Relaxed structures from a DFT study of GaN (P63mc); wurtzite structure, in tension along [10-10]

They can include metastable forms, forms that only their symmetry keeps from distorting, and reference structures, such as a clean host or a free molecule. Many lattices were held, and may come from another functional.

The crystal (GaN), relaxed in r2SCAN with its tensile strain held at 1% and its other strains free:
{"group": "Cmc2_1", "cell": {"a": 3.177, "b": 5.576, "c": 5.183}, "sites": [["Ga", "4a", 0, 0.3338, 0.0002], ["N", "4a", 0, 0.3345, 0.6228]]}

The crystal (GaN), relaxed in r2SCAN with its tensile strain held at 2.5% and its other strains free:
{"group": "Cmc2_1", "cell": {"a": 3.164, "b": 5.659, "c": 5.169}, "sites": [["Ga", "4a", 0, 0.166, 0.5009], ["N", "4a", 0, 0.1636, 0.1221]]}

The crystal (GaN), relaxed in r2SCAN with its tensile strain held at 5% and its other strains free:
{"group": "Cmc2_1", "cell": {"a": 3.145, "b": 5.797, "c": 5.143}, "sites": [["Ga", "4a", 0, 0.3348, 0.002], ["N", "4a", 0, 0.3385, 0.621]]}

The crystal (GaN), relaxed in r2SCAN with its tensile strain held at 7.5% and its other strains free:
{"group": "Cmc2_1", "cell": {"a": 3.129, "b": 5.935, "c": 5.119}, "sites": [["Ga", "4a", 0, 0.165, 0.5029], ["N", "4a", 0, 0.1595, 0.1201]]}

The crystal (GaN), relaxed in r2SCAN with its tensile strain held at 10% and its other strains free:
{"group": "Cmc2_1", "cell": {"a": 3.116, "b": 6.073, "c": 5.094}, "sites": [["Ga", "4a", 0, 0.3349, 0.0037], ["N", "4a", 0, 0.3417, 0.6193]]}

The crystal (GaN), relaxed in r2SCAN with its tensile strain held at 12.5% and its other strains free:
{"group": "Cmc2_1", "cell": {"a": 3.108, "b": 6.211, "c": 5.068}, "sites": [["Ga", "4a", 0, 0.1652, 0.5044], ["N", "4a", 0, 0.1577, 0.1186]]}

The crystal (GaN), relaxed in r2SCAN with its tensile strain held at 15% and its other strains free:
{"group": "Cmc2_1", "cell": {"a": 3.104, "b": 6.349, "c": 5.041}, "sites": [["Ga", "4a", 0, 0.3323, 0.005], ["N", "4a", 0, 0.3433, 0.618]]}

The crystal (GaN), relaxed in r2SCAN with its tensile strain held at 20% and its other strains free:
{"group": "Cmc2_1", "cell": {"a": 3.108, "b": 6.625, "c": 5.02}, "sites": [["Ga", "4a", 0, 0.1756, 0.5044], ["N", "4a", 0, 0.1604, 0.1186]]}

The crystal (GaN), relaxed in r2SCAN with its tensile strain held at 17.5% and its other strains free:
{"group": "Cmc2_1", "cell": {"a": 3.102, "b": 6.487, "c": 5.025}, "sites": [["Ga", "4a", 0, 0.33, 0.0051], ["N", "4a", 0, 0.3419, 0.6179]]}

The crystal (GaN), relaxed in r2SCAN with its tensile strain held at 22.5% and its other strains free:
{"group": "Cmc2_1", "cell": {"a": 3.139, "b": 6.763, "c": 5.141}, "sites": [["Ga", "4a", 0, 0.1981, 0.4964], ["N", "4a", 0, 0.17, 0.1266]]}

The crystal (GaN), relaxed in PBEsol with its tensile strain held at 1% and its other strains free:
{"group": "Cmc2_1", "cell": {"a": 3.175, "b": 5.573, "c": 5.182}, "sites": [["Ga", "4a", 0, 0.3337, 0.0002], ["N", "4a", 0, 0.3347, 0.6228]]}

The crystal (GaN), relaxed in PBEsol with its tensile strain held at 2.5% and its other strains free:
{"group": "Cmc2_1", "cell": {"a": 3.162, "b": 5.656, "c": 5.168}, "sites": [["Ga", "4a", 0, 0.3342, 0.0009], ["N", "4a", 0, 0.3363, 0.6221]]}

The crystal (GaN), relaxed in PBEsol with its tensile strain held at 5% and its other strains free:
{"group": "Cmc2_1", "cell": {"a": 3.141, "b": 5.794, "c": 5.143}, "sites": [["Ga", "4a", 0, 0.3349, 0.0019], ["N", "4a", 0, 0.3387, 0.6211]]}

The crystal (GaN), relaxed in PBEsol with its tensile strain held at 7.5% and its other strains free:
{"group": "Cmc2_1", "cell": {"a": 3.126, "b": 5.932, "c": 5.117}, "sites": [["Ga", "4a", 0, 0.3353, 0.003], ["N", "4a", 0, 0.3406, 0.62]]}

The crystal (GaN), relaxed in PBEsol with its tensile strain held at 10% and its other strains free:
{"group": "Cmc2_1", "cell": {"a": 3.113, "b": 6.07, "c": 5.09}, "sites": [["Ga", "4a", 0, 0.3347, 0.0039], ["N", "4a", 0, 0.3424, 0.6191]]}

The crystal (GaN), relaxed in PBEsol with its tensile strain held at 12.5% and its other strains free:
{"group": "Cmc2_1", "cell": {"a": 3.104, "b": 6.207, "c": 5.063}, "sites": [["Ga", "4a", 0, 0.334, 0.0047], ["N", "4a", 0, 0.3434, 0.6183]]}

The crystal (GaN), relaxed in PBEsol with its tensile strain held at 15% and its other strains free:
{"group": "Cmc2_1", "cell": {"a": 3.1, "b": 6.345, "c": 5.035}, "sites": [["Ga", "4a", 0, 0.3328, 0.0054], ["N", "4a", 0, 0.3439, 0.6176]]}

The crystal (GaN), relaxed in PBEsol with its tensile strain held at 17.5% and its other strains free:
{"group": "Cmc2_1", "cell": {"a": 3.098, "b": 6.483, "c": 5.008}, "sites": [["Ga", "4a", 0, 0.3311, 0.006], ["N", "4a", 0, 0.3433, 0.617]]}

The crystal (GaN), relaxed in PBEsol with its tensile strain held at 20% and its other strains free:
{"group": "Cmc2_1", "cell": {"a": 3.103, "b": 6.621, "c": 4.995}, "sites": [["Ga", "4a", 0, 0.3268, 0.0058], ["N", "4a", 0, 0.3414, 0.6172]]}

The crystal (GaN), relaxed in PBEsol with its tensile strain held at 22.5% and its other strains free:
{"group": "Cmc2_1", "cell": {"a": 3.12, "b": 6.759, "c": 5.045}, "sites": [["Ga", "4a", 0, 0.315, 0.0021], ["N", "4a", 0, 0.3361, 0.6209]]}

The crystal (GaN), relaxed in PBEsol with its tensile strain held at 21.25% and its other strains free:
{"group": "Cmc2_1", "cell": {"a": 3.108, "b": 6.69, "c": 5.006}, "sites": [["Ga", "4a", 0, 0.323, 0.0049], ["N", "4a", 0, 0.3394, 0.6181]]}

The crystal (GaN), relaxed in PBEsol with its tensile strain held at 18.85% and its other strains free:
{"group": "Cmc2_1", "cell": {"a": 3.1, "b": 6.558, "c": 5.009}, "sites": [["Ga", "4a", 0, 0.3284, 0.0055], ["N", "4a", 0, 0.3421, 0.6175]]}

The crystal (GaN), relaxed in RPBE with its tensile strain held at 1% and its other strains free:
{"group": "Cmc2_1", "cell": {"a": 3.236, "b": 5.677, "c": 5.277}, "sites": [["Ga", "4a", 0, 0.1664, 0.5003], ["N", "4a", 0, 0.1655, 0.1227]]}

The crystal (GaN), relaxed in RPBE with its tensile strain held at 2.5% and its other strains free:
{"group": "Cmc2_1", "cell": {"a": 3.223, "b": 5.761, "c": 5.265}, "sites": [["Ga", "4a", 0, 0.1661, 0.5008], ["N", "4a", 0, 0.1639, 0.1222]]}

The crystal (GaN), relaxed in RPBE with its tensile strain held at 5% and its other strains free:
{"group": "Cmc2_1", "cell": {"a": 3.206, "b": 5.902, "c": 5.243}, "sites": [["Ga", "4a", 0, 0.1657, 0.5018], ["N", "4a", 0, 0.1617, 0.1212]]}

The crystal (GaN), relaxed in RPBE with its tensile strain held at 7.5% and its other strains free:
{"group": "Cmc2_1", "cell": {"a": 3.191, "b": 6.042, "c": 5.218}, "sites": [["Ga", "4a", 0, 0.3341, 0.0026], ["N", "4a", 0, 0.3402, 0.6204]]}

The crystal (GaN), relaxed in RPBE with its tensile strain held at 10% and its other strains free:
{"group": "Cmc2_1", "cell": {"a": 3.181, "b": 6.183, "c": 5.194}, "sites": [["Ga", "4a", 0, 0.1662, 0.5032], ["N", "4a", 0, 0.1589, 0.1198]]}

The crystal (GaN), relaxed in RPBE with its tensile strain held at 12.5% and its other strains free:
{"group": "Cmc2_1", "cell": {"a": 3.175, "b": 6.323, "c": 5.172}, "sites": [["Ga", "4a", 0, 0.3319, 0.0036], ["N", "4a", 0, 0.3424, 0.6194]]}

The crystal (GaN), relaxed in RPBE with its tensile strain held at 15% and its other strains free:
{"group": "Cmc2_1", "cell": {"a": 3.174, "b": 6.464, "c": 5.155}, "sites": [["Ga", "4a", 0, 0.3295, 0.0037], ["N", "4a", 0, 0.3415, 0.6193]]}

The crystal (GaN), relaxed in RPBE with its tensile strain held at 20% and its other strains free:
{"group": "Cmc2_1", "cell": {"a": 3.189, "b": 6.745, "c": 5.192}, "sites": [["Ga", "4a", 0, 0.1877, 0.4998], ["N", "4a", 0, 0.1654, 0.1232]]}

The crystal (GaN), relaxed in RPBE with its tensile strain held at 18.75% and its other strains free:
{"group": "Cmc2_1", "cell": {"a": 3.179, "b": 6.675, "c": 5.16}, "sites": [["Ga", "4a", 0, 0.1797, 0.5021], ["N", "4a", 0, 0.1621, 0.1209]]}

The crystal (GaN), relaxed in RPBE with its tensile strain held at 18.12% and its other strains free:
{"group": "Cmc2_1", "cell": {"a": 3.176, "b": 6.639, "c": 5.153}, "sites": [["Ga", "4a", 0, 0.1771, 0.5027], ["N", "4a", 0, 0.1611, 0.1203]]}

The crystal (GaN), relaxed in RPBE with its tensile strain held at 16.53% and its other strains free:
{"group": "Cmc2_1", "cell": {"a": 3.173, "b": 6.55, "c": 5.153}, "sites": [["Ga", "4a", 0, 0.1732, 0.5033], ["N", "4a", 0, 0.1593, 0.1197]]}

The crystal (GaN), relaxed in RPBE with its tensile strain held at 17.04% and its other strains free:
{"group": "Cmc2_1", "cell": {"a": 3.174, "b": 6.579, "c": 5.152}, "sites": [["Ga", "4a", 0, 0.3257, 0.0032], ["N", "4a", 0, 0.3401, 0.6198]]}

The crystal (GaN), relaxed in RPBE with its tensile strain held at 17.5% and its other strains free:
{"group": "Cmc2_1", "cell": {"a": 3.175, "b": 6.605, "c": 5.151}, "sites": [["Ga", "4a", 0, 0.3246, 0.0031], ["N", "4a", 0, 0.3398, 0.6199]]}
